Relaxed structures from a DFT study of a free-standing 0.7 nm thick (110) film of Ta (Im-3m); 3 atomic layers

They can include metastable forms, forms that only their symmetry keeps from distorting, and reference structures, such as a clean host or a free molecule. Many lattices were held, and may come from another functional.

A film (3 Ta atoms), relaxed in PBEsol:
3
Lattice="2.8655 0 0 -0.9551 2.7016 0 0 0 19.7" pbc="T T F"
Ta 0 0 7.624
Ta 0.955 1.351 9.85
Ta 0 0 12.076

A film (3 Ta atoms), relaxed in r2SCAN:
3
Lattice="2.8655 0 0 -0.9551 2.7016 0 0 0 19.7" pbc="T T F"
Ta 0 0 7.594
Ta 0.955 1.351 9.85
Ta 0 0 12.106
